Relaxed point defects in MoCoMn3N5 (Pnma)

Each is one defect in a periodic cell, named by the atoms that it adds and removes. Nearby atoms may have rearranged, and its site needn't be the most stable one. Unless it was free, the lattice is the bulk crystal's, which may come from another functional.

One N vacancy (Co24Mn72Mo24N119, net moment 0.5 μB), relaxed in r2SCAN:
239
Lattice="0 8.7146 5.0388 0 17.4467 -0.0304 -25.1245 0 0" pbc="T T T"
Mn -13.781 2.187 0.412
N -10.159 2.187 0.383
N -20.127 2.251 0.428
Mn -23.885 5.128 0.439
Mn -13.781 5.095 0.407
N -10.158 5.095 0.378
N -2.41 5.054 0.438
N -20.127 5.159 0.422
Mn -23.889 8.026 0.441
Mn -13.78 8.003 0.402
N -10.157 8.003 0.372
N -2.4 7.984 0.409
N -20.128 8.065 0.418
Mn -23.882 10.931 0.436
Mn -13.78 10.911 0.397
N -10.158 10.91 0.366
N -2.413 10.854 0.397
N -20.127 10.973 0.411
Mn -23.886 13.833 0.423
Mn -13.781 13.819 0.392
N -10.157 13.818 0.363
N -2.405 13.778 0.423
N -20.128 13.88 0.407
N -17.56 13.882 0.449
Mn -23.891 16.746 0.427
Mn -13.781 16.726 0.387
N -10.16 16.725 0.357
N -2.413 16.704 0.448
N -20.129 16.79 0.402
N -17.56 16.79 0.444
N -2.42 2.114 0.494
Mn -23.893 2.22 0.451
N -17.559 2.251 0.468
N -17.559 5.159 0.463
N -17.56 8.067 0.458
N -17.559 10.974 0.454
N -12.558 3.629 1.228
Co -8.963 3.581 1.244
Mo -6.307 3.557 1.223
N -12.558 6.537 1.222
Co -8.963 6.49 1.239
Mo -6.308 6.467 1.215
Mn -3.572 6.477 1.231
N -12.558 9.445 1.217
Co -8.962 9.396 1.231
Mo -6.304 9.374 1.207
Mn -3.571 9.385 1.226
Co -8.961 12.305 1.229
Mo -6.305 12.282 1.206
Mn -3.57 12.293 1.231
N -12.558 12.352 1.212
Co -8.961 15.212 1.225
Mo -6.303 15.193 1.201
Mn -3.564 15.204 1.231
Mn -16.136 15.323 1.245
N -12.559 15.26 1.207
Co -8.964 18.12 1.217
Mo -6.316 18.099 1.196
Mn -3.607 18.1 1.229
Co -21.532 18.226 1.249
Mn -16.135 18.231 1.241
N -12.559 18.168 1.202
Mn -3.577 3.563 1.258
N -25.098 3.665 1.272
Co -21.528 3.686 1.277
Mo -18.874 3.705 1.289
Mn -16.135 3.692 1.265
N -25.118 6.551 1.283
Co -21.527 6.592 1.269
Mo -18.874 6.612 1.284
Mn -16.135 6.6 1.26
N -25.113 9.449 1.3
Co -21.527 9.496 1.263
Mo -18.874 9.52 1.278
Mn -16.135 9.508 1.255
Co -21.529 12.403 1.254
Mo -18.875 12.427 1.274
Mn -16.135 12.415 1.25
N -0.001 12.353 1.274
N -25.116 15.253 1.265
Co -21.53 15.315 1.253
Mo -18.876 15.336 1.269
Mo -18.874 18.244 1.264
N -0.031 18.168 1.286
N -4.996 5.006 2.044
N -4.995 7.921 2.033
N -4.995 10.828 2.031
N -4.991 13.742 2.029
N -14.968 16.743 2.049
N -4.985 16.669 2.022
N -4.978 19.537 2.028
Mn -11.319 19.594 2.045
N -14.968 19.652 2.044
N -7.562 5.013 2.084
N -22.722 5.082 2.136
N -14.968 5.113 2.069
Mn -11.319 5.055 2.07
Mn -1.216 5.07 2.099
N -7.562 7.922 2.075
N -22.724 7.986 2.138
N -14.968 8.021 2.064
Mn -11.319 7.963 2.065
Mn -1.219 7.985 2.103
N -7.561 10.829 2.07
N -22.726 10.896 2.129
N -14.968 10.928 2.059
Mn -11.319 10.87 2.06
Mn -1.221 10.884 2.092
N -7.556 13.739 2.067
N -22.728 13.802 2.121
N -14.969 13.836 2.054
Mn -11.318 13.778 2.055
Mn -1.214 13.798 2.086
N -7.56 16.644 2.063
N -22.73 16.711 2.118
Mn -11.319 16.686 2.051
Mn -1.201 16.691 2.08
N -22.73 19.615 2.11
N -7.561 19.553 2.059
Mn -1.218 19.617 2.084
Mn -23.909 6.547 2.946
N -2.403 6.544 2.899
N -17.562 6.607 2.946
N -2.408 9.447 2.902
Mn -23.909 9.452 2.947
N -17.562 9.515 2.941
N -10.155 12.324 2.949
Mn -23.909 12.36 2.93
N -17.563 12.423 2.936
Mn -13.805 12.382 2.948
N -2.402 12.356 2.9
N -10.154 15.232 2.944
Mn -23.915 15.268 2.923
N -17.564 15.33 2.931
Mn -13.805 15.29 2.943
N -2.411 15.312 2.901
N -10.154 18.14 2.939
Mn -23.918 18.178 2.922
N -17.561 18.238 2.926
Mn -13.805 18.198 2.937
N -10.156 21.049 2.933
N -2.419 21.031 2.891
Mn -23.91 21.09 2.912
N -17.562 21.146 2.921
Mn -13.805 21.106 2.933
N -10.156 6.509 2.959
N -20.129 6.608 2.989
Mn -13.805 6.567 2.958
N -10.157 9.417 2.953
N -20.129 9.516 2.983
Mn -13.805 9.475 2.953
N -20.131 12.423 2.979
N -20.132 15.332 2.974
N -20.126 18.24 2.966
N -20.128 21.147 2.962
Mo -6.253 7.916 3.739
Mo -6.252 10.824 3.733
Mo -6.246 13.735 3.732
N -0.004 13.809 3.741
Mo -6.243 16.642 3.725
Mn -8.985 16.652 3.747
Co -3.531 16.711 3.691
N -0.025 16.722 3.737
Mo -6.25 19.544 3.721
Mn -8.988 19.562 3.741
Co -3.58 19.567 3.734
N -0.036 19.597 3.733
Mn -8.988 22.469 3.738
Mo -6.249 22.453 3.715
Co -3.601 22.472 3.741
N -0.006 22.524 3.731
Mn -8.991 7.93 3.763
Co -3.607 7.942 3.762
Co -16.162 8.04 3.785
N -12.566 7.993 3.801
N -0.003 7.987 3.764
Mn -21.557 8.054 3.796
Mo -18.815 8.062 3.808
Mn -8.991 10.838 3.757
Co -3.596 10.838 3.775
Co -16.162 10.948 3.779
N -12.566 10.9 3.796
N -0.006 10.892 3.759
Mn -21.553 10.958 3.792
Mo -18.815 10.97 3.803
Mn -8.987 13.745 3.754
N -12.565 13.808 3.791
Co -3.6 13.754 3.763
Mn -21.558 13.866 3.784
Mo -18.816 13.877 3.798
Co -16.162 13.856 3.774
N -12.565 16.716 3.786
Mn -21.559 16.774 3.779
Mo -18.816 16.785 3.793
Co -16.161 16.763 3.769
N -12.565 19.624 3.78
Mn -21.557 19.68 3.77
Mo -18.814 19.692 3.787
Co -16.161 19.671 3.765
N -12.565 22.532 3.776
Mn -21.555 22.591 3.769
Mo -18.815 22.6 3.782
Co -16.161 22.579 3.76
N -7.56 15.187 4.55
N -7.559 18.09 4.545
N -7.563 20.999 4.541
N -7.564 23.908 4.537
N -14.966 9.435 4.646
Mn -11.344 9.434 4.616
N -7.57 9.371 4.558
N -5.004 9.367 4.594
Mn -1.254 9.408 4.61
N -22.727 9.474 4.603
N -14.965 12.343 4.641
Mn -11.343 12.342 4.611
N -7.565 12.279 4.556
N -4.999 12.274 4.602
Mn -1.248 12.314 4.595
N -22.724 12.385 4.594
Mn -11.342 15.25 4.606
N -4.991 15.192 4.597
Mn -1.249 15.232 4.584
N -22.731 15.285 4.59
N -14.965 15.251 4.635
N -4.98 18.097 4.569
Mn -1.241 18.134 4.598
N -22.723 18.191 4.582
N -14.966 18.158 4.63
Mn -11.342 18.158 4.601
N -4.993 20.994 4.579
Mn -1.252 21.035 4.577
N -22.733 21.102 4.578
N -14.966 21.066 4.625
Mn -11.342 21.066 4.596
N -4.998 23.912 4.577
N -22.726 24.009 4.576
N -14.966 23.974 4.621
Mn -11.343 23.973 4.591
Mn -1.248 23.952 4.575
